Relaxed surfaces of ScTaN2 (R-3m)

Miller indices refer to the conventional cell with roughly a = 3.1 Å, c = 15.4 Å. A slab's termination, or an adsorbate's site, needn't be the most stable one. Unless it was free, the lattice is the bulk crystal's, which may come from another functional.

A (10-14) slab (8 N, 4 Sc and 4 Ta atoms), relaxed in RPBE:
16
Lattice="3.1439 0 0 0 6.3472 0 0 0 21.636" pbc="T T F"
N 0 0.053 7.32
N 0 3.359 7.424
Sc 1.572 1.66 7.485
Ta 1.572 4.896 7.653
Ta 0 0.03 9.629
N 1.572 1.597 9.698
Sc 0 3.187 9.738
N 1.572 4.804 9.716
N 0 0.078 11.938
N 0 3.218 11.92
Sc 1.572 4.835 11.898
Ta 1.572 1.645 12.007
Ta 0 3.127 13.983
Sc 0 0.015 14.151
N 1.572 4.664 14.212
N 1.572 1.623 14.316

A (10-14) slab with O added as an adsorbate (16 N, 1 O, 8 Sc and 8 Ta atoms), relaxed in RPBE with the first 16 atoms held:
33
Lattice="6.2879 0 0 0 6.3472 0 0 0 21.636" pbc="T T F"
N 0 0.053 6.07
N 3.144 0.053 6.07
Sc 1.572 1.66 6.235
Sc 4.716 1.66 6.235
N 0 3.359 6.174
N 3.144 3.359 6.174
Ta 1.572 4.896 6.403
Ta 4.716 4.896 6.403
Ta 0 0.03 8.379
Ta 3.144 0.03 8.379
N 1.572 1.597 8.448
N 4.716 1.597 8.448
Sc 0 3.187 8.488
Sc 3.144 3.187 8.488
N 1.572 4.804 8.466
N 4.716 4.804 8.466
N 0 0.08 10.66
N 3.144 0.067 10.729
Ta 1.605 1.644 10.722
Ta 4.682 1.644 10.723
N 0 3.129 10.705
N 3.144 3.235 10.664
Sc 1.556 4.792 10.675
Sc 4.731 4.792 10.675
Ta 3.143 3.148 12.728
Sc 0 0.069 12.867
N 1.558 1.656 12.927
N 4.73 1.657 12.927
N 1.586 4.709 12.947
N 4.703 4.708 12.947
Sc 3.144 6.315 12.938
Ta 0.001 3.238 13.374
O 0 3.225 15.121

A (10-14) slab (16 N, 8 Sc and 8 Ta atoms), relaxed in RPBE with the first 16 atoms held:
32
Lattice="6.2879 0 0 0 6.3472 0 0 0 21.636" pbc="T T F"
N 0 0.053 6.07
N 3.144 0.053 6.07
Sc 1.572 1.66 6.235
Sc 4.716 1.66 6.235
N 0 3.359 6.174
N 3.144 3.359 6.174
Ta 1.572 4.896 6.403
Ta 4.716 4.896 6.403
Ta 0 0.03 8.379
Ta 3.144 0.03 8.379
N 1.572 1.597 8.448
N 4.716 1.597 8.448
Sc 0 3.187 8.488
Sc 3.144 3.187 8.488
N 1.572 4.804 8.466
N 4.716 4.804 8.466
N 0 0.082 10.688
N 3.144 0.074 10.687
N 0 3.216 10.672
N 3.144 3.228 10.664
Sc 1.574 4.836 10.65
Sc 4.714 4.836 10.65
Ta 1.581 1.649 10.767
Ta 4.707 1.649 10.767
Ta 3.146 3.118 12.732
Ta 6.286 3.126 12.735
Sc 0 0.014 12.906
Sc 3.144 0.013 12.908
N 1.569 4.662 12.961
N 4.719 4.664 12.962
N 1.57 1.618 13.07
N 4.718 1.616 13.071
